Relaxed point defects in Pd2Si (P-62m)

Each is one defect in a periodic cell, named by the atoms that it adds and removes. Nearby atoms may have rearranged, and its site needn't be the most stable one. Unless it was free, the lattice is the bulk crystal's, which may come from another functional.

One Pd vacancy (Pd35Si18), relaxed in r2SCAN:
53
Lattice="3.2317 -5.5974 7.021 -6.4633 0 7.021 -3.2317 -5.5974 -7.021" pbc="T T T"
Si -3.173 -5.597 -3.518
Pd -4.952 -5.597 -1.765
Pd -2.369 -7.074 -1.734
Pd -2.369 -4.121 -1.734
Pd -1.305 -9.008 0.018
Pd -4.604 -7.778 -0.015
Si -3.286 -5.597 0.003
Pd -0.714 -5.597 0.045
Pd -4.604 -3.417 -0.015
Pd -1.305 -2.187 0.018
Si 0.008 -7.469 1.71
Pd -4.996 -5.597 1.717
Si 0.008 -3.726 1.71
Si -3.221 -9.337 1.791
Si -6.46 -7.497 1.792
Pd -2.419 -7.09 1.758
Pd -2.419 -4.104 1.758
Si -6.46 -3.698 1.792
Si -3.221 -1.858 1.791
Pd -0.666 -5.597 3.441
Pd -1.212 -8.975 3.501
Pd -4.557 -7.77 3.543
Pd -7.137 -5.597 3.492
Si -3.277 -5.597 3.498
Pd -4.557 -3.425 3.543
Pd -1.212 -2.219 3.501
Si -3.221 -9.305 5.206
Si 0.009 -7.466 5.24
Pd -2.35 -7.051 5.214
Pd 1.52 -5.597 5.25
Pd -2.35 -4.144 5.214
Si 0.009 -3.728 5.24
Si -3.221 -1.89 5.206
Pd -5.604 -9.728 5.32
Si -6.454 -7.472 5.34
Pd -4.946 -5.597 5.336
Si -6.454 -3.723 5.34
Pd -5.604 -1.467 5.32
Pd -4.358 -7.873 7.017
Si -3.165 -5.597 7.017
Pd -0.66 -5.597 7.018
Si 3.206 -5.597 7.026
Pd -4.358 -3.322 7.017
Pd -5.58 -9.737 8.717
Pd -4.912 -5.597 8.724
Pd -5.58 -1.458 8.717
Pd -2.338 -7.052 8.812
Pd 1.526 -5.597 8.824
Pd -2.338 -4.143 8.812
Pd -4.517 -7.801 10.513
Pd -4.517 -3.394 10.513
Si -3.232 -5.597 10.554
Pd -0.689 -5.597 10.61

One Si vacancy (Pd36Si17), relaxed in r2SCAN:
53
Lattice="3.2317 -5.5974 7.021 -6.4633 0 7.021 -3.2317 -5.5974 -7.021" pbc="T T T"
Si -3.222 -5.591 -3.513
Pd -2.522 -3.934 -1.817
Pd -2.15 -7.042 -1.737
Pd -4.897 -5.711 -1.732
Pd -1.548 -9.211 -0.037
Pd -4.339 -7.884 -0.016
Si -3.211 -5.613 -0.001
Pd -7.161 -5.413 -0.016
Pd -0.739 -5.249 -0.037
Pd -4.7 -3.544 0.031
Pd -1.044 -2.299 0.031
Si -3.232 -1.866 1.07
Pd 0.701 -9.526 1.715
Si -3.25 -9.32 1.745
Pd -2.137 -7.039 1.715
Pd -2.507 -4.033 1.747
Si -6.462 -3.752 1.745
Si 0.017 -3.721 1.745
Pd -1.717 -0.154 1.747
Pd -8.709 -7.021 1.783
Pd -4.957 -5.74 1.783
Si -6.463 -7.463 2.5
Pd -1.548 -9.198 3.486
Pd -4.26 -7.894 3.482
Si -3.231 -5.609 3.508
Pd -7.192 -5.34 3.482
Pd -0.728 -5.256 3.486
Pd -4.659 -3.5 3.566
Pd -1.103 -2.285 3.566
Si 0 -7.463 3.865
Pd -2.146 -7.044 5.204
Pd 1.436 -5.814 5.204
Pd -5.753 -9.536 5.284
Si -3.235 -9.352 5.26
Pd -5.023 -5.812 5.284
Pd -2.497 -4.098 5.289
Si -6.442 -3.723 5.26
Si -0.018 -3.717 5.26
Si -3.232 -1.866 5.334
Pd -5.532 -1.386 5.289
Si -6.463 -7.463 6.627
Si -6.46 -11.169 7.02
Pd -4.176 -7.93 6.984
Si -3.255 -5.608 7.02
Pd -4.658 -3.495 7.005
Pd -0.719 -5.352 7.052
Pd -5.027 -5.825 8.736
Pd -2.24 -7.007 8.768
Pd -2.492 -4.032 8.804
Pd -4.187 -7.936 10.507
Si -3.242 -5.592 10.529
Pd -4.706 -3.559 10.503
Pd -0.701 -5.41 10.587

One interstitial He atom (HePd36Si18), relaxed in r2SCAN with the lattice free:
55
Lattice="3.2509 -5.6308 -7.069 -6.5019 0 -7.0689 3.2509 5.6308 -7.0689" pbc="T T T"
Pd -1.021 -2.241 -17.691
Si 0.122 0.017 -17.677
Pd -1.28 2.196 -17.685
Pd -1.687 -0.051 -15.955
Pd 1.034 -1.414 -15.869
Pd 0.79 1.578 -15.866
Pd -1.141 -2.237 -14.154
Si -3.227 -5.579 -14.147
Si 0.027 0.01 -14.147
Pd 2.579 0.279 -14.142
Pd -1.461 2.114 -14.146
Si 0.038 3.786 -13.219
Pd -2.447 -4.072 -12.406
Si 0.031 -3.702 -12.377
Si -3.213 -1.845 -12.355
Pd 0.992 -1.434 -12.362
Pd -1.667 -0.068 -12.406
Pd 4.793 -0.062 -12.362
Pd 0.775 1.618 -12.414
Si -3.227 1.893 -12.377
Si 3.309 1.905 -12.377
Pd -2.208 4.232 -12.414
Si 3.289 -1.845 -11.735
Pd -0.653 -5.169 -10.604
Pd 1.85 -3.545 -10.622
Pd -1.177 -2.192 -10.616
Pd -3.931 0.091 -10.616
Si 0.009 0.113 -10.608
Pd 2.536 0.251 -10.622
Pd -1.615 2.034 -10.604
Pd 2.381 3.23 -10.604
He 0.038 3.786 -10.584
Si -3.213 -1.845 -9.161
Pd 4.079 -4.064 -8.887
Pd 0.972 -1.42 -8.887
Si 0.054 -3.718 -8.838
Pd -5.501 -1.392 -8.797
Pd -1.677 -0.09 -8.797
Pd 0.792 1.618 -8.8
Si -3.225 1.921 -8.838
Si 3.284 1.893 -8.838
Pd 1.538 5.523 -8.8
Si 3.289 -1.845 -8.625
Si 0.038 3.786 -7.935
Pd 1.913 -3.444 -7.085
Pd -1.016 -2.307 -7.077
Si 0.062 0.034 -7.078
Pd 2.592 0.145 -7.085
Pd -3.912 0.289 -7.077
Pd -1.447 2.109 -7.073
Pd 2.232 3.338 -7.073
Pd 0.977 -1.395 -5.337
Pd -1.704 -0.123 -5.345
Pd 0.83 1.592 -5.293
Si -0.018 -0.034 -3.539
